Relaxed structures from a DFT study of Ru(acac)3 adsorbed on 4H-SiC(0001), with one OH on each top Si atom

They can include metastable forms and reference structures, such as a clean host or a free molecule. Learned potentials proposed many of the starting structures, and made any amorphous part.

A slab (C103H65O28RuSi88, net moment 1 μB), relaxed in r2SCAN+rVV10 with the first 66 atoms held:
285
Lattice="14.0911 0 0 -4.026 12.7843 0 0 0 35" pbc="T T F"
H 0 0 5
H 3.02 0.581 5
H 6.039 1.162 5
H 9.059 1.743 5
H 12.078 2.324 5
H 1.007 2.905 5
H 4.026 3.486 5
H 7.046 4.067 5
H 10.065 4.649 5
H -1.006 5.23 5
H 2.013 5.811 5
H 5.033 6.392 5
H 8.052 6.973 5
H 11.072 7.554 5
H 0 8.135 5
H 3.02 8.716 5
H 6.039 9.297 5
H 9.059 9.879 5
H -2.013 10.46 5
H 1.007 11.041 5
H 4.026 11.622 5
H 7.046 12.203 5
C 0 0 6.098
C 3.019 0.581 6.098
C 6.039 1.162 6.098
C 9.059 1.743 6.098
C 12.078 2.324 6.098
C 1.006 2.906 6.098
C 4.026 3.487 6.098
C 7.045 4.068 6.098
C 10.065 4.649 6.098
C -1.006 5.23 6.098
C 2.013 5.811 6.098
C 5.032 6.392 6.098
C 8.052 6.973 6.098
C 11.072 7.554 6.098
C 0 8.136 6.098
C 3.019 8.717 6.098
C 6.039 9.298 6.098
C 9.059 9.879 6.098
C -2.013 10.46 6.098
C 1.006 11.041 6.098
C 4.026 11.622 6.098
C 7.045 12.203 6.098
Si 9.394 0 6.729
Si 12.414 0.581 6.729
Si 1.342 1.162 6.729
Si 4.362 1.743 6.729
Si 7.381 2.324 6.729
Si 10.4 2.906 6.729
Si -0.671 3.487 6.729
Si 2.349 4.068 6.729
Si 5.368 4.649 6.729
Si 8.387 5.23 6.729
Si 11.407 5.811 6.729
Si 0.336 6.392 6.729
Si 3.355 6.973 6.729
Si 6.375 7.554 6.729
Si 9.394 8.136 6.729
Si -1.677 8.717 6.729
Si 1.342 9.298 6.729
Si 4.362 9.879 6.729
Si 7.381 10.46 6.729
Si 10.4 11.041 6.729
Si -0.671 11.622 6.729
Si 2.349 12.203 6.729
C 9.395 -0.001 8.617
C 12.413 0.582 8.617
C 1.343 1.161 8.617
C 4.361 1.744 8.617
C 7.382 2.324 8.617
C 10.4 2.906 8.617
C -0.67 3.486 8.617
C 2.348 4.069 8.617
C 5.369 4.648 8.617
C 8.387 5.231 8.617
C 11.408 5.81 8.617
C 0.335 6.393 8.617
C 3.356 6.972 8.617
C 6.374 7.555 8.617
C 9.395 8.135 8.617
C -1.678 8.718 8.617
C 1.343 9.297 8.617
C 4.361 9.879 8.617
C 7.382 10.459 8.617
C 10.4 11.042 8.617
C -0.67 11.621 8.617
C 2.348 12.204 8.617
Si -0.001 0.001 9.246
Si 3.02 0.58 9.245
Si 6.038 1.163 9.245
Si 9.059 1.742 9.245
Si 12.077 2.325 9.245
Si 1.007 2.904 9.246
Si 4.025 3.487 9.245
Si 7.046 4.067 9.246
Si 10.064 4.65 9.245
Si -1.006 5.229 9.245
Si 2.012 5.812 9.245
Si 5.033 6.391 9.245
Si 8.051 6.974 9.245
Si 11.072 7.553 9.245
Si -0.001 8.136 9.246
Si 3.02 8.715 9.245
Si 6.038 9.298 9.245
Si 9.06 9.878 9.245
Si -2.014 10.461 9.246
Si 1.007 11.04 9.245
Si 4.025 11.623 9.245
Si 7.047 12.202 9.245
C -0.002 0.003 11.129
C 3.023 0.578 11.129
C 6.037 1.165 11.128
C 9.062 1.74 11.128
C 12.076 2.327 11.129
C 1.01 2.902 11.129
C 4.024 3.489 11.129
C 7.049 4.065 11.129
C 10.063 4.651 11.128
C -1.003 5.226 11.128
C 2.01 5.814 11.128
C 5.036 6.388 11.127
C 8.05 6.975 11.128
C 11.075 7.551 11.128
C -0.002 8.138 11.129
C 3.022 8.713 11.128
C 6.037 9.3 11.129
C 9.062 9.875 11.128
C -2.015 10.463 11.129
C 1.01 11.037 11.129
C 4.024 11.624 11.128
C 7.049 12.2 11.128
Si 7.713 0.585 11.762
Si 10.74 1.157 11.764
Si -0.339 1.747 11.764
Si 2.688 2.32 11.765
Si 5.699 2.91 11.764
Si 8.728 3.482 11.764
Si 11.739 4.072 11.764
Si 0.675 4.644 11.764
Si 3.687 5.234 11.763
Si 6.713 5.807 11.765
Si 9.726 6.396 11.764
Si -1.338 6.968 11.764
Si 1.674 7.558 11.764
Si 4.701 8.129 11.763
Si 7.714 8.72 11.763
Si 10.74 9.293 11.764
Si -0.339 9.883 11.764
Si 2.689 10.454 11.764
Si 5.7 11.045 11.762
Si 8.727 11.617 11.764
Si -2.352 12.207 11.764
Si 0.675 12.78 11.762
C 7.703 0.588 13.653
C 10.742 1.146 13.656
C -0.35 1.751 13.656
C 2.691 2.309 13.658
C 5.689 2.914 13.657
C 8.73 3.47 13.655
C 11.728 4.075 13.655
C 0.677 4.633 13.655
C 3.676 5.239 13.652
C 6.715 5.796 13.658
C 9.715 6.4 13.655
C -1.336 6.957 13.655
C 1.663 7.561 13.655
C 4.703 8.117 13.652
C 7.704 8.723 13.654
C 10.743 9.282 13.656
C -0.349 9.887 13.658
C 2.692 10.443 13.656
C 5.69 11.049 13.653
C 8.73 11.605 13.656
C -2.362 12.211 13.656
C 0.677 12.769 13.653
Si 14.07 0.006 14.265
Si 3.024 0.559 14.264
Si 6.019 1.168 14.259
Si 9.061 1.721 14.263
Si 12.057 2.33 14.265
Si 1.009 2.883 14.265
Si 4.005 3.496 14.266
Si 7.049 4.047 14.264
Si 10.044 4.655 14.265
Si -1.003 5.207 14.265
Si 1.993 5.815 14.265
Si 5.035 6.37 14.27
Si 8.031 6.978 14.267
Si 11.075 7.531 14.264
Si -0.021 8.14 14.263
Si 3.025 8.691 14.266
Si 6.018 9.3 14.255
Si 9.062 9.855 14.265
Si -2.034 10.466 14.265
Si 1.012 11.02 14.261
Si 4.007 11.627 14.264
Si 7.049 12.18 14.264
O 3.002 0.432 15.914
O 5.9 1.151 15.909
O 9.028 1.591 15.913
O 11.928 2.32 15.914
O 0.975 2.756 15.914
O 3.875 3.498 15.915
O 7.018 3.925 15.91
O 9.919 4.643 15.914
O -1.031 5.085 15.914
O 1.859 5.785 15.912
O 4.963 6.237 15.914
O 7.909 6.955 15.913
O 11.045 7.409 15.913
O -0.158 8.13 15.911
O 2.981 8.562 15.91
O 5.892 9.288 15.898
O 9.038 9.736 15.916
O -2.159 10.46 15.915
O 0.997 10.915 15.914
O 3.885 11.629 15.917
O 7.023 12.057 15.914
O 9.919 12.782 15.914
H 3.856 0.654 16.317
H 0.211 0.803 16.322
H 6.282 1.943 16.32
H 9.867 1.85 16.327
H 1.806 3.031 16.332
H 12.293 3.12 16.324
H 7.837 4.231 16.331
H 4.222 4.309 16.324
H -0.185 5.324 16.325
H 10.283 5.442 16.326
H -2.201 7.652 16.323
H 8.294 7.735 16.341
H 0.219 8.921 16.326
H 9.886 9.98 16.32
H 6.258 10.086 16.31
H 1.848 11.182 16.298
H -1.806 11.268 16.32
H 7.871 12.3 16.32
H 4.238 12.446 16.306
H 2.297 6.531 16.351
H 5.766 6.482 16.396
H 3.806 8.79 16.368
H 4.83 2.615 17.933
H 7.299 9.46 18.218
H 1.627 9.573 18.157
H 6.475 3.077 18.347
H 1.127 7.868 18.281
H 6.097 10.772 18.357
H 3.883 10.099 18.47
C 5.532 2.723 18.764
C 1.643 8.685 18.786
C 6.51 9.886 18.839
C 4.117 9.137 18.909
C 3.037 8.262 19.142
C 5.463 8.853 19.131
H 5.669 1.75 19.232
O 5.107 4.952 19.366
O 5.927 7.753 19.604
C 5 3.74 19.729
O 3.13 7.103 19.652
H 1.099 8.89 19.712
H 6.973 10.183 19.783
Ru 4.773 6.49 20.64
C 4.379 3.286 20.908
H 4.341 2.216 21.052
O 6.415 5.863 21.578
C 3.723 4.072 21.85
O 3.676 5.353 21.857
O 4.409 8.002 21.891
H 8.93 5.909 22.347
C 6.893 6.465 22.598
H 1.915 3.702 22.904
C 5.174 8.274 22.876
H 3.056 2.341 22.961
C 2.968 3.425 22.974
C 8.165 5.866 23.125
H 4.617 10.323 23.052
C 6.343 7.588 23.228
H 8.002 4.811 23.353
C 4.727 9.449 23.697
H 3.337 3.813 23.925
H 8.527 6.377 24.014
H 6.878 7.963 24.09
H 3.742 9.239 24.119
H 5.42 9.679 24.503
